Relaxed structures: Pa-3 CuS2(100) on Fm-3m InTe(100)

5 cells of CuS2(100) on 8 of InTe(100), with [02-1] along [001]; the film is strained by −3.8% and −3.8% in the plane and +5.8% along its normal. The learned potential PET-MAD placed the film on the substrate, for up to three pairs of terminations. DFT then relaxed up to 6 Å on each side of the interface, with the rest of the substrate held and the rest of the film rigid, and the same atoms of each slab alone.

The interface (40 Cu, 32 In, 80 S and 32 Te atoms), relaxed in r2SCAN+rVV10:
184
Lattice="8.7645 8.7645 0 -8.7645 8.7645 0 0 0 35.84" pbc="T T F"
Te -0.003 4.377 6.569
Te -4.385 8.76 6.569
Te -0.003 8.76 6.569
Te 4.38 8.76 6.569
Te -4.385 13.142 6.569
Te -0.003 13.142 6.569
Te 4.38 13.142 6.569
Te -0.003 17.524 6.569
In -2.194 6.565 6.854
In 2.188 6.565 6.854
In -6.577 10.947 6.854
In -2.194 10.947 6.854
In 2.188 10.947 6.854
In 6.57 10.947 6.854
In -2.194 15.329 6.854
In 2.188 15.329 6.854
In 0.001 4.377 9.682
In -4.381 8.759 9.682
In 0.001 8.759 9.682
In 4.384 8.759 9.682
In -4.381 13.142 9.682
In 0.001 13.142 9.682
In 4.384 13.142 9.682
In 0.001 17.524 9.682
Te -2.191 6.57 9.866
Te 2.191 6.57 9.866
Te -6.574 10.952 9.866
Te -2.191 10.952 9.866
Te 2.191 10.952 9.866
Te 6.573 10.952 9.866
Te -2.191 15.335 9.866
Te 2.191 15.335 9.866
Te -4.37 13.147 12.847
Te -0.034 4.341 12.916
Te 0.012 8.741 12.919
Te 4.366 8.736 12.93
Te -8.738 8.758 12.948
Te -4.395 8.753 12.93
In 2.144 2.185 12.984
Te -4.359 4.381 12.977
In 2.149 6.514 12.987
In 6.601 10.923 13.048
In -2.161 10.96 13.043
Te 0.038 13.173 13.007
In -2.128 15.377 13.01
In -6.562 6.565 13.105
In -2.163 6.565 13.149
In 2.202 10.95 13.132
In -4.311 13.148 15.801
Te 2.229 6.436 15.91
Te 6.48 6.611 15.93
Te 6.459 10.859 15.947
Te -6.496 11.002 15.863
In 0.053 8.696 16.041
In 4.281 8.676 16.033
In -4.419 8.843 15.997
Te -2.258 10.955 16.006
In -4.273 4.355 16.058
Te -6.38 6.537 16.051
Te -2.271 6.709 16.117
Te 2.283 10.893 16.102
In 0.022 13.167 16.273
In -8.646 8.683 16.69
In -0.094 4.41 16.841
S -3.522 4.397 18.75
S -4.695 9.175 18.728
S 3.729 7.989 18.781
S 0.484 7.333 18.94
S -1.646 9.712 19.026
S 2.164 12.616 19.043
S -3.086 14.289 18.98
S 0.012 14.937 18.965
S -1.338 2.1 19.059
S 1.833 2.756 19.087
S -6.493 8.321 19.202
Cu 2.224 14.815 19.649
Cu 0.53 0.928 19.716
Cu -1.21 4.293 19.73
S -4.269 6.03 19.734
Cu -2.917 7.895 19.664
Cu 0.533 9.516 19.741
Cu 2.345 6.21 19.78
Cu 5.779 7.774 19.79
S 2.814 9.543 19.762
Cu -4.748 11.286 19.818
Cu 4.066 11.446 19.762
Cu -1.237 13.146 19.783
S -1.091 6.574 20.017
S -0.727 16.482 20.109
S 1.075 4.244 20.237
S 4.175 4.845 20.171
S 5.925 10.13 20.211
S -2.45 11.201 20.158
S 0.671 11.848 20.171
S 0.195 1.569 22.035
S -1.967 4 22.025
S -3.375 8.557 21.982
S 1.571 14.532 21.986
S 1.945 6.88 22.062
S 5.052 7.491 22.063
S -0.194 9.212 22.055
S -5.458 10.93 22.075
S 3.679 12.119 22.052
S -1.587 13.855 22.081
Cu 1.421 3.491 22.622
Cu 4.908 5.193 22.605
Cu -0.338 6.968 22.623
Cu -2.088 10.464 22.621
Cu 6.687 10.487 22.635
Cu 1.403 12.241 22.598
Cu -0.327 15.75 22.591
Cu -3.842 5.189 22.733
Cu -5.546 8.747 22.815
Cu 3.187 8.715 22.759
S -0.481 4.728 23.207
S 2.676 5.373 23.221
S -5.706 6.465 23.172
S -2.6 7.093 23.157
S 6.55 8.218 23.221
S -7.822 8.844 23.186
S 1.297 9.97 23.204
S 4.423 10.624 23.212
S -3.971 11.696 23.23
S -0.835 12.371 23.239
S -1.343 2.073 25.076
S 1.799 2.733 25.083
S -3.46 4.486 25.083
S 0.41 7.332 25.076
S 3.552 7.992 25.083
S -4.849 9.085 25.076
S -1.707 9.745 25.083
S 2.163 12.591 25.076
S -3.096 14.343 25.076
S 0.046 15.003 25.083
Cu 0.544 0.858 25.704
Cu -1.219 4.327 25.706
Cu 2.297 6.117 25.704
Cu 5.793 7.833 25.706
Cu -2.962 7.87 25.704
Cu 0.534 9.586 25.706
Cu -4.724 11.339 25.706
Cu 4.05 11.376 25.704
Cu -1.209 13.129 25.704
Cu 2.287 14.845 25.706
S 1.046 4.209 26.241
S 4.18 4.851 26.238
S -4.213 5.962 26.241
S -1.079 6.604 26.238
S -6.337 8.357 26.238
S 2.799 9.468 26.241
S 5.933 10.11 26.238
S -2.46 11.221 26.241
S 0.674 11.863 26.238
S -0.707 16.48 26.241
S 0.196 1.579 28.206
S -1.928 3.961 28.201
S 1.949 6.838 28.206
S 5.083 7.467 28.201
S -3.31 8.591 28.206
S -0.175 9.22 28.201
S -5.434 10.973 28.201
S 3.702 12.097 28.206
S -1.557 13.85 28.206
S 1.577 14.479 28.201
Cu 1.461 3.545 28.525
Cu 4.913 5.137 28.525
Cu -3.798 5.298 28.525
Cu -0.345 6.89 28.525
Cu -5.604 8.643 28.525
Cu 3.214 8.804 28.525
Cu 6.666 10.396 28.525
Cu -2.045 10.557 28.525
Cu 1.407 12.149 28.525
Cu -0.292 15.815 28.525
S -0.402 4.685 29.33
S 2.74 5.339 29.327
S -5.661 6.438 29.33
S -2.519 7.092 29.327
S 6.61 8.191 29.33
S -7.777 8.845 29.327
S 1.351 9.944 29.33
S 4.493 10.598 29.327
S -3.908 11.697 29.33
S -0.766 12.351 29.327

The strained slab of Pa-3 CuS2(100) alone (40 Cu and 80 S atoms), relaxed in r2SCAN+rVV10:
120
Lattice="8.7645 8.7645 0 -8.7645 8.7645 0 0 0 24" pbc="T T F"
S -1.273 2.063 6.818
S 1.858 2.684 6.82
S -3.401 4.437 6.82
S 0.48 7.322 6.818
S 3.61 7.943 6.821
S -4.779 9.074 6.818
S -1.649 9.696 6.821
S 2.233 12.581 6.818
S -3.026 14.333 6.818
S 0.104 14.955 6.821
Cu 0.582 0.9 7.619
Cu -1.221 4.254 7.617
Cu 2.335 6.159 7.618
Cu 5.791 7.76 7.617
Cu -2.923 7.912 7.619
Cu 0.532 9.513 7.617
Cu -4.726 11.266 7.617
Cu 4.088 11.418 7.619
Cu -1.171 13.171 7.619
Cu 2.285 14.772 7.616
S 1.074 4.194 7.94
S 4.208 4.83 7.938
S -4.185 5.947 7.941
S -1.051 6.583 7.939
S -6.309 8.336 7.94
S 2.827 9.453 7.942
S 5.961 10.088 7.939
S -2.432 11.205 7.941
S 0.702 11.841 7.939
S -0.679 16.464 7.941
S 0.174 1.572 9.92
S -1.95 3.962 9.92
S 1.927 6.83 9.919
S 5.062 7.468 9.92
S -3.332 8.583 9.92
S -0.197 9.221 9.921
S -5.455 10.974 9.92
S 3.68 12.089 9.92
S -1.579 13.842 9.919
S 1.556 14.48 9.92
Cu 1.424 3.467 10.477
Cu -3.834 5.22 10.477
Cu 4.925 5.202 10.483
Cu -0.334 6.955 10.481
Cu -5.593 8.707 10.48
Cu 3.177 8.726 10.476
Cu -2.081 10.479 10.479
Cu 6.678 10.46 10.48
Cu 1.419 12.214 10.481
Cu -0.329 15.738 10.476
S -0.464 4.701 11.079
S 2.673 5.346 11.078
S -5.723 6.454 11.079
S -2.585 7.099 11.078
S 6.548 8.207 11.079
S -7.844 8.852 11.078
S 1.289 9.96 11.079
S 4.426 10.605 11.078
S -3.97 11.713 11.079
S -0.833 12.358 11.078
S -1.341 2.065 12.91
S 1.802 2.725 12.917
S -3.457 4.478 12.917
S 0.412 7.324 12.91
S 3.554 7.984 12.917
S -4.847 9.077 12.91
S -1.704 9.736 12.917
S 2.165 12.582 12.91
S -3.094 14.335 12.91
S 0.049 14.995 12.917
Cu 0.546 0.85 13.538
Cu -1.216 4.319 13.54
Cu 2.299 6.109 13.538
Cu 5.795 7.825 13.54
Cu -2.96 7.862 13.538
Cu 0.537 9.578 13.54
Cu -4.722 11.331 13.54
Cu 4.052 11.368 13.538
Cu -1.207 13.121 13.538
Cu 2.29 14.837 13.54
S 1.048 4.201 14.075
S 4.183 4.843 14.072
S -4.21 5.954 14.075
S -1.076 6.596 14.072
S -6.335 8.349 14.072
S 2.801 9.46 14.075
S 5.935 10.102 14.072
S -2.458 11.213 14.075
S 0.677 11.855 14.072
S -0.704 16.472 14.075
S 0.199 1.571 16.041
S -1.926 3.953 16.035
S 1.951 6.83 16.041
S 5.086 7.459 16.035
S -3.307 8.583 16.041
S -0.173 9.212 16.035
S -5.432 10.965 16.035
S 3.704 12.089 16.041
S -1.554 13.841 16.041
S 1.58 14.471 16.035
Cu 1.464 3.537 16.359
Cu 4.916 5.129 16.359
Cu -3.795 5.29 16.359
Cu -0.343 6.882 16.359
Cu -5.602 8.635 16.359
Cu 3.216 8.796 16.359
Cu 6.669 10.388 16.359
Cu -2.042 10.548 16.359
Cu 1.41 12.14 16.359
Cu -0.289 15.807 16.359
S -0.4 4.677 17.164
S 2.742 5.331 17.161
S -5.658 6.43 17.164
S -2.516 7.084 17.161
S 6.612 8.183 17.164
S -7.775 8.837 17.161
S 1.353 9.936 17.164
S 4.495 10.59 17.161
S -3.905 11.689 17.164
S -0.763 12.343 17.161
